Relaxed structures from a DFT study of these cases:
- Mn in place of one Mo atom in the top plane of the Mo(110) surface
- Mn in place of one Mo atom 2.1 Å below the Mo(110) surface
- Mn in place of one Mo atom 4.4 Å below the Mo(110) surface

They can include metastable forms, forms that only their symmetry keeps from distorting, and reference structures, such as a clean host or a free molecule. Many lattices were held, and may come from another functional. Learned potentials proposed many of the starting structures, and made any amorphous part.

A slab (1 Mn and 47 Mo atoms, net moment 2.2 μB), relaxed in rev-vdW-DF2 with the first 16 atoms held:
48
Lattice="7.7127 0 0 -2.5709 7.2716 0 0 0 24.6" pbc="T T F"
Mo 0 0 5.5
Mo 2.571 0.909 5.5
Mo 5.142 1.818 5.5
Mo 0 2.727 5.5
Mo 2.571 3.636 5.5
Mo 5.142 4.545 5.5
Mo 0 5.454 5.5
Mo 2.571 6.363 5.5
Mo 3.856 0 7.727
Mo 6.427 0.909 7.727
Mo 1.286 1.818 7.727
Mo 3.856 2.727 7.727
Mo -1.286 3.636 7.727
Mo 1.286 4.545 7.727
Mo 3.856 5.454 7.727
Mo -1.286 6.363 7.727
Mo 0 0 9.957
Mo 2.571 0.909 9.952
Mo 5.142 1.818 9.961
Mo 0 2.727 9.952
Mo 2.571 3.636 9.957
Mo 5.141 4.545 9.959
Mo 0 5.454 9.961
Mo 2.572 6.362 9.959
Mo 3.856 0 12.186
Mo 6.429 0.911 12.184
Mo 1.285 1.818 12.191
Mo 3.855 2.725 12.184
Mo -1.286 3.636 12.186
Mo 1.284 4.543 12.184
Mo 3.856 5.454 12.185
Mo -1.284 6.365 12.184
Mo 2.568 0.911 14.422
Mo 5.142 1.818 14.435
Mo 0.003 2.725 14.422
Mo 2.581 3.65 14.44
Mo 5.151 4.538 14.406
Mo 0 5.454 14.435
Mo 2.561 6.369 14.406
Mo 5.132 7.257 14.44
Mo 6.439 0.938 16.54
Mo 3.844 2.698 16.54
Mo 6.41 3.648 16.543
Mo 1.263 4.524 16.54
Mn 3.856 5.454 16.502
Mo -1.262 6.384 16.54
Mo 1.302 7.26 16.544
Mo 1.286 1.818 16.558

A slab (1 Mn and 47 Mo atoms, net moment 1.9 μB), relaxed in rev-vdW-DF2 with the first 16 atoms held:
48
Lattice="7.7127 0 0 -2.5709 7.2716 0 0 0 24.6" pbc="T T F"
Mo 0 0 5.5
Mo 2.571 0.909 5.5
Mo 5.142 1.818 5.5
Mo 0 2.727 5.5
Mo 2.571 3.636 5.5
Mo 5.142 4.545 5.5
Mo 0 5.454 5.5
Mo 2.571 6.363 5.5
Mo 3.856 0 7.727
Mo 6.427 0.909 7.727
Mo 1.286 1.818 7.727
Mo 3.856 2.727 7.727
Mo -1.286 3.636 7.727
Mo 1.286 4.545 7.727
Mo 3.856 5.454 7.727
Mo -1.286 6.363 7.727
Mo 0.001 0.002 9.958
Mo 2.571 0.909 9.962
Mo 5.141 1.816 9.958
Mo -0.002 2.728 9.953
Mo 2.569 3.634 9.958
Mo 5.142 4.544 9.966
Mo 0.002 5.454 9.958
Mo 2.573 6.361 9.953
Mo 3.851 0.003 12.188
Mo 6.427 0.909 12.181
Mo 1.291 1.814 12.188
Mo 3.847 2.714 12.194
Mo -1.284 3.634 12.182
Mo 1.285 4.544 12.181
Mo 3.855 5.454 12.182
Mo -1.276 6.375 12.193
Mo 0.011 0.004 14.416
Mn 2.571 0.908 14.388
Mo 5.131 1.812 14.418
Mo 0.023 2.71 14.411
Mo 2.569 3.623 14.416
Mo 5.142 4.544 14.409
Mo 0.002 5.465 14.417
Mo 2.548 6.378 14.411
Mo 6.427 0.91 16.531
Mo 1.28 1.82 16.53
Mo 3.829 2.689 16.491
Mo 6.426 3.635 16.524
Mo 1.284 4.545 16.53
Mo 3.855 5.454 16.523
Mo -1.259 6.399 16.49
Mo 1.292 7.266 16.532

A slab (1 Mn and 47 Mo atoms, net moment 1.8 μB), relaxed in rev-vdW-DF2 with the first 16 atoms held:
48
Lattice="7.7127 0 0 -2.5709 7.2716 0 0 0 24.6" pbc="T T F"
Mo 0 0 5.5
Mo 2.571 0.909 5.5
Mo 5.142 1.818 5.5
Mo 0 2.727 5.5
Mo 2.571 3.636 5.5
Mo 5.142 4.545 5.5
Mo 0 5.454 5.5
Mo 2.571 6.363 5.5
Mo 3.856 0 7.727
Mo 6.427 0.909 7.727
Mo 1.286 1.818 7.727
Mo 3.856 2.727 7.727
Mo -1.286 3.636 7.727
Mo 1.286 4.545 7.727
Mo 3.856 5.454 7.727
Mo -1.286 6.363 7.727
Mo 0 0 9.953
Mo 2.571 0.909 9.956
Mo 5.13 1.801 9.968
Mo -0.001 2.727 9.951
Mo 2.571 3.636 9.953
Mo 5.143 4.544 9.951
Mo 0.012 5.47 9.968
Mo 2.571 6.362 9.956
Mn 3.856 0 12.151
Mo 6.422 0.907 12.168
Mo 1.306 1.803 12.166
Mo 3.857 2.721 12.168
Mo -1.285 3.636 12.164
Mo 1.285 4.551 12.168
Mo 3.836 5.468 12.166
Mo -1.28 6.364 12.168
Mo 0 0 14.397
Mo 2.573 0.907 14.389
Mo 5.131 1.802 14.375
Mo 0 2.727 14.4
Mo 2.571 3.636 14.397
Mo 5.143 4.544 14.4
Mo 0.011 5.469 14.375
Mo 2.569 6.364 14.389
Mo 3.855 0.001 16.514
Mo 6.424 0.904 16.515
Mo 1.287 1.817 16.525
Mo 3.85 2.724 16.515
Mo -1.287 3.637 16.504
Mo 1.289 4.55 16.515
Mo 3.853 5.457 16.525
Mo -1.284 6.369 16.515
